Relaxed point defects in Tl4PbU3O12 (Im-3m)

Each is one defect in a periodic cell, named by the atoms that it adds and removes. Nearby atoms may have rearranged, and its site needn't be the most stable one. Unless it was free, the lattice is the bulk crystal's, which may come from another functional.

N in place of one O atom (NO47Pb4Tl16U12, charge -1), loosely relaxed in r2SCAN:
80
Lattice="-8.7798 -8.7798 0 -8.7798 0 -8.7798 0 -8.7798 -8.7798" pbc="T T T"
O -13.149 -13.148 -15.626
Tl -15.307 -15.456 -15.455
Tl -10.942 -10.967 -15.37
O -8.748 -8.782 -15.098
O -15.643 -13.165 -13.17
Pb -13.193 -13.171 -13.17
O -10.718 -13.179 -13.172
U -8.786 -13.17 -13.17
O -8.8 -10.975 -13.152
O -13.158 -10.714 -13.195
O -10.952 -8.781 -13.196
U -8.771 -8.781 -13.165
O -8.798 -6.586 -13.155
O -13.142 -15.628 -13.149
O -6.59 -8.782 -13.144
U -4.381 -8.781 -13.149
O -8.787 -8.779 -11.231
Tl -10.942 -15.373 -10.967
O -8.8 -13.155 -10.976
Tl -10.983 -10.978 -10.982
Tl -6.603 -10.995 -10.997
O -13.172 -8.782 -11.035
O -4.405 -8.779 -10.976
Tl -10.986 -6.579 -10.977
Tl -6.604 -6.566 -10.994
O -8.796 -4.408 -10.975
Tl -15.306 -10.888 -10.886
O -13.151 -13.193 -10.714
O -8.759 -15.096 -8.781
O -10.955 -13.197 -8.78
U -8.772 -13.165 -8.78
O -6.589 -13.146 -8.782
U -4.382 -13.148 -8.78
O -8.782 -11.233 -8.781
O -13.175 -11.033 -8.78
O -4.405 -10.977 -8.779
Pb -17.503 -8.784 -8.782
N -15.094 -8.785 -8.781
U -13.196 -8.779 -8.78
O -11.272 -8.777 -8.78
Pb -8.806 -8.78 -8.78
O -6.343 -8.789 -8.779
U -4.419 -8.78 -8.78
O -2.512 -8.776 -8.782
O -4.401 -6.584 -8.779
O -13.163 -6.525 -8.782
O -8.806 -6.327 -8.778
O -10.952 -4.362 -8.78
U -8.772 -4.393 -8.78
O -6.591 -4.42 -8.779
U -4.381 -4.413 -8.78
O -8.731 -2.46 -8.781
O -4.369 -4.411 -6.846
Tl -6.526 -2.109 -6.678
O -8.797 -13.156 -6.584
Tl -10.987 -10.976 -6.58
Tl -6.603 -10.994 -6.564
O -4.399 -8.78 -6.584
Tl -10.987 -6.581 -6.582
Tl -6.605 -6.565 -6.567
Tl -2.161 -6.593 -6.593
O -8.796 -4.403 -6.585
O -13.164 -8.782 -6.526
O -8.797 -8.783 -6.328
O -8.795 -10.975 -4.404
O -10.951 -8.781 -4.36
U -8.771 -8.781 -4.394
O -6.591 -8.782 -4.42
U -4.381 -8.781 -4.412
O -4.361 -6.848 -4.412
O -8.796 -6.586 -4.407
O -6.864 -4.38 -4.387
Pb -4.413 -4.391 -4.39
O -1.938 -4.398 -4.391
U -0.006 -4.39 -4.391
O -4.376 -1.934 -4.365
O -8.739 -8.779 -2.46
Tl -2.166 -2.19 -2.191
Tl -6.526 -6.677 -2.106
O -4.37 -4.364 -1.935

N in place of one O atom (NO47Pb4Tl16U12, charge +1), loosely relaxed in r2SCAN:
80
Lattice="-8.7798 -8.7798 0 -8.7798 0 -8.7798 0 -8.7798 -8.7798" pbc="T T T"
O -13.167 -13.148 -15.641
Tl -15.334 -15.428 -15.422
Tl -10.941 -10.965 -15.371
O -8.822 -8.775 -15.243
Pb -13.191 -13.17 -13.167
O -10.697 -13.172 -13.158
U -8.79 -13.167 -13.16
O -8.797 -10.938 -13.176
O -13.18 -10.686 -13.165
O -10.958 -8.775 -13.165
U -8.786 -8.775 -13.217
O -6.612 -8.779 -13.18
U -4.392 -8.777 -13.152
O -8.798 -6.613 -13.172
O -13.16 -15.648 -13.142
O -15.667 -13.144 -13.146
O -8.765 -8.778 -11.262
Tl -10.943 -15.37 -10.966
O -13.231 -8.775 -10.962
O -8.799 -13.186 -10.933
Tl -15.352 -10.928 -10.93
Tl -10.958 -10.934 -10.927
Tl -6.631 -10.933 -10.926
O -4.334 -8.782 -10.911
Tl -10.958 -6.619 -10.92
Tl -6.632 -6.621 -10.932
O -8.801 -4.366 -10.933
O -13.174 -13.168 -10.682
O -8.818 -15.247 -8.767
O -10.956 -13.168 -8.771
U -8.788 -13.223 -8.77
O -6.615 -13.181 -8.772
U -4.393 -13.157 -8.771
O -8.76 -11.268 -8.776
O -13.227 -10.97 -8.764
O -4.331 -10.918 -8.775
Pb -17.509 -8.778 -8.774
N -15.312 -8.757 -8.753
U -13.29 -8.779 -8.772
O -11.339 -8.767 -8.775
Pb -8.778 -8.778 -8.771
O -6.253 -8.781 -8.764
U -4.279 -8.777 -8.771
O -2.171 -8.785 -8.778
O -13.222 -6.576 -8.765
O -4.319 -6.636 -8.776
O -8.799 -6.285 -8.774
O -10.954 -4.368 -8.772
O -6.614 -4.387 -8.771
U -4.394 -4.395 -8.772
U -8.787 -4.331 -8.77
O -8.817 -2.306 -8.767
O -4.391 -4.405 -6.863
O -8.799 -13.172 -6.607
Tl -10.961 -10.928 -6.618
Tl -6.632 -10.936 -6.62
O -13.218 -8.771 -6.573
O -4.314 -8.778 -6.634
Tl -10.963 -6.626 -6.622
Tl -6.632 -6.62 -6.615
Tl -2.164 -6.591 -6.581
O -8.798 -4.374 -6.607
Tl -6.564 -2.136 -6.625
O -8.789 -8.777 -6.281
O -8.8 -10.937 -4.361
O -10.955 -8.776 -4.362
O -6.611 -8.78 -4.378
U -4.393 -8.778 -4.389
O -4.383 -6.869 -4.396
O -8.799 -6.614 -4.364
O -6.888 -4.38 -4.379
Pb -4.41 -4.387 -4.379
O -1.916 -4.399 -4.386
U -0.009 -4.386 -4.381
O -4.399 -1.907 -4.378
U -8.787 -8.775 -4.327
O -8.808 -8.775 -2.3
Tl -2.161 -2.184 -2.172
Tl -6.57 -6.632 -2.13
O -4.393 -4.381 -1.902

N in place of one O atom (NO47Pb4Tl16U12, atomic moments summing to 1 μB), loosely relaxed in r2SCAN:
80
Lattice="-8.7798 -8.7798 0 -8.7798 0 -8.7798 0 -8.7798 -8.7798" pbc="T T T"
O -13.166 -13.151 -15.626
Tl -15.318 -15.426 -15.421
Tl -10.952 -10.969 -15.363
O -8.812 -8.776 -15.144
O -15.654 -13.152 -13.151
Pb -13.19 -13.168 -13.164
O -10.711 -13.172 -13.158
U -8.789 -13.166 -13.16
O -8.8 -10.958 -13.156
O -13.177 -10.7 -13.165
O -10.964 -8.775 -13.157
U -8.785 -8.776 -13.181
O -6.601 -8.778 -13.168
U -4.391 -8.777 -13.151
O -8.802 -6.594 -13.154
O -13.159 -15.634 -13.144
O -8.768 -8.777 -11.24
Tl -10.952 -15.366 -10.967
O -8.8 -13.162 -10.954
Tl -10.969 -10.964 -10.957
Tl -6.613 -10.964 -10.958
O -13.204 -8.773 -10.984
Tl -10.969 -6.591 -10.954
Tl -6.614 -6.59 -10.962
O -8.803 -4.389 -10.954
Tl -15.33 -10.922 -10.922
O -4.375 -8.78 -10.948
O -13.169 -13.171 -10.695
O -8.811 -15.149 -8.77
O -10.964 -13.161 -8.77
U -8.784 -13.187 -8.77
O -6.6 -13.171 -8.772
U -4.392 -13.156 -8.771
O -8.761 -11.247 -8.773
O -13.199 -10.989 -8.767
O -4.376 -10.954 -8.773
Pb -17.505 -8.776 -8.772
N -15.18 -8.767 -8.763
U -13.231 -8.777 -8.772
O -11.297 -8.768 -8.773
Pb -8.786 -8.778 -8.771
O -6.295 -8.781 -8.767
U -4.352 -8.777 -8.771
O -2.375 -8.779 -8.777
O -13.196 -6.559 -8.768
O -4.362 -6.599 -8.773
O -8.794 -6.308 -8.772
O -10.965 -4.38 -8.77
U -8.786 -4.368 -8.77
O -6.601 -4.39 -8.772
U -4.391 -4.396 -8.771
O -8.803 -2.405 -8.77
O -4.387 -4.4 -6.848
O -8.8 -13.157 -6.587
Tl -10.969 -10.96 -6.586
Tl -6.612 -10.967 -6.586
O -13.193 -8.771 -6.556
O -4.361 -8.778 -6.594
Tl -10.97 -6.596 -6.59
Tl -6.613 -6.588 -6.583
Tl -2.173 -6.588 -6.578
O -8.801 -4.391 -6.588
Tl -6.546 -2.136 -6.627
O -8.785 -8.776 -6.305
O -8.801 -10.958 -4.382
O -10.964 -8.775 -4.373
U -8.785 -8.776 -4.364
O -6.601 -8.779 -4.383
U -4.391 -8.778 -4.39
O -4.38 -6.855 -4.395
O -8.802 -6.594 -4.385
O -6.874 -4.378 -4.382
Pb -4.41 -4.387 -4.379
O -1.932 -4.396 -4.386
U -0.009 -4.386 -4.381
O -4.396 -1.921 -4.378
O -8.8 -8.776 -2.399
Tl -2.171 -2.188 -2.178
Tl -6.543 -6.637 -2.127
O -4.388 -4.379 -1.916
